Relaxed crystal structures

MgMoSeO6 (P21212), relaxed in r2SCAN+rVV10:
{"group": "P2_12_12", "cell": {"a": 4.905, "b": 5.128, "c": 8.778}, "sites": [["Mg", "2a", 0, 0, 0.037], ["Mo", "2b", 0, 0.5, 0.6785], ["Se", "2b", 0, 0.5, 0.2287], ["O", "4c", 0.1624, 0.2793, 0.5661], ["O", "4c", 0.2115, 0.6612, 0.1051], ["O", "4c", 0.2377, 0.1803, 0.2079]]}

NaMoIO6 (P21212), relaxed in r2SCAN+rVV10:
{"group": "P2_12_12", "cell": {"a": 5.132, "b": 5.27, "c": 9.198}, "sites": [["Na", "2a", 0, 0, 0.0198], ["Mo", "2b", 0, 0.5, 0.675], ["I", "2b", 0, 0.5, 0.2563], ["O", "4c", 0.1716, 0.3029, 0.5622], ["O", "4c", 0.2082, 0.675, 0.1354], ["O", "4c", 0.2584, 0.1992, 0.2268]]}

AgMoIO6 (P-421m), relaxed in r2SCAN+rVV10:
{"group": "P-42_1m", "cell": {"a": 5.195, "c": 9.46}, "sites": [["Ag", "2a", 0, 0, 0], ["Mo", "2c", 0, 0.5, 0.3303], ["I", "2c", 0, 0.5, 0.7348], ["O", "4e", 0.1854, 0.6854, 0.4402], ["O", "4e", 0.2797, 0.7797, 0.766], ["O", "4e", 0.3061, 0.8061, 0.1465]]}

NaMoSbO4F2 (P-421m), relaxed in r2SCAN+rVV10:
{"group": "P-42_1m", "cell": {"a": 5.222, "c": 9.093}, "sites": [["Na", "2a", 0, 0, 0], ["Mo", "2c", 0, 0.5, 0.3072], ["Sb", "2c", 0, 0.5, 0.7128], ["O", "4e", 0.188, 0.688, 0.4217], ["O", "4e", 0.2856, 0.7856, 0.7926], ["F", "4e", 0.3097, 0.8097, 0.127]]}

NaMoO2(BrO4) (P21212), relaxed in r2SCAN+rVV10:
{"group": "P2_12_12", "cell": {"a": 5.013, "b": 5.2, "c": 9.154}, "sites": [["Na", "2a", 0, 0, 0.0264], ["Mo", "2b", 0, 0.5, 0.6658], ["Br", "2b", 0, 0.5, 0.2424], ["O", "4c", 0.1776, 0.296, 0.557], ["O", "4c", 0.2023, 0.6616, 0.1357], ["O", "4c", 0.2577, 0.1945, 0.2255]]}

NaBrO3 (P213), relaxed in r2SCAN+rVV10:
{"group": "P2_13", "cell": {"a": 6.611}, "sites": [["Na", "4a", 0.0781, 0.0781, 0.0781], ["Br", "4a", 0.4021, 0.4021, 0.4021], ["O", "12b", 0.2833, 0.599, 0.5044]]}

LiMoAsO4F2 (P21212), relaxed in r2SCAN+rVV10:
{"group": "P2_12_12", "cell": {"a": 4.874, "b": 5.068, "c": 8.808}, "sites": [["Li", "2a", 0, 0, 0.0425], ["Mo", "2b", 0, 0.5, 0.6866], ["As", "2b", 0, 0.5, 0.2549], ["O", "4c", 0.1714, 0.2744, 0.5763], ["F", "4c", 0.2126, 0.6574, 0.1056], ["O", "4c", 0.241, 0.1852, 0.2046]]}

ZnMoSeO6 (P21212), relaxed in r2SCAN+rVV10:
{"group": "P2_12_12", "cell": {"a": 4.898, "b": 5.124, "c": 8.785}, "sites": [["Zn", "2a", 0, 0, 0.0306], ["Mo", "2b", 0, 0.5, 0.6795], ["Se", "2b", 0, 0.5, 0.2306], ["O", "4c", 0.1645, 0.2811, 0.5667], ["O", "4c", 0.2127, 0.6641, 0.1067], ["O", "4c", 0.2383, 0.1839, 0.2079]]}

CdMoSeO6 (P21212), relaxed in r2SCAN+rVV10:
{"group": "P2_12_12", "cell": {"a": 5.118, "b": 5.228, "c": 8.876}, "sites": [["Cd", "2a", 0, 0, 0.0135], ["Mo", "2b", 0, 0.5, 0.6748], ["Se", "2b", 0, 0.5, 0.2471], ["O", "4c", 0.1799, 0.3065, 0.5606], ["O", "4c", 0.1923, 0.6727, 0.1278], ["O", "4c", 0.2691, 0.2063, 0.2136]]}
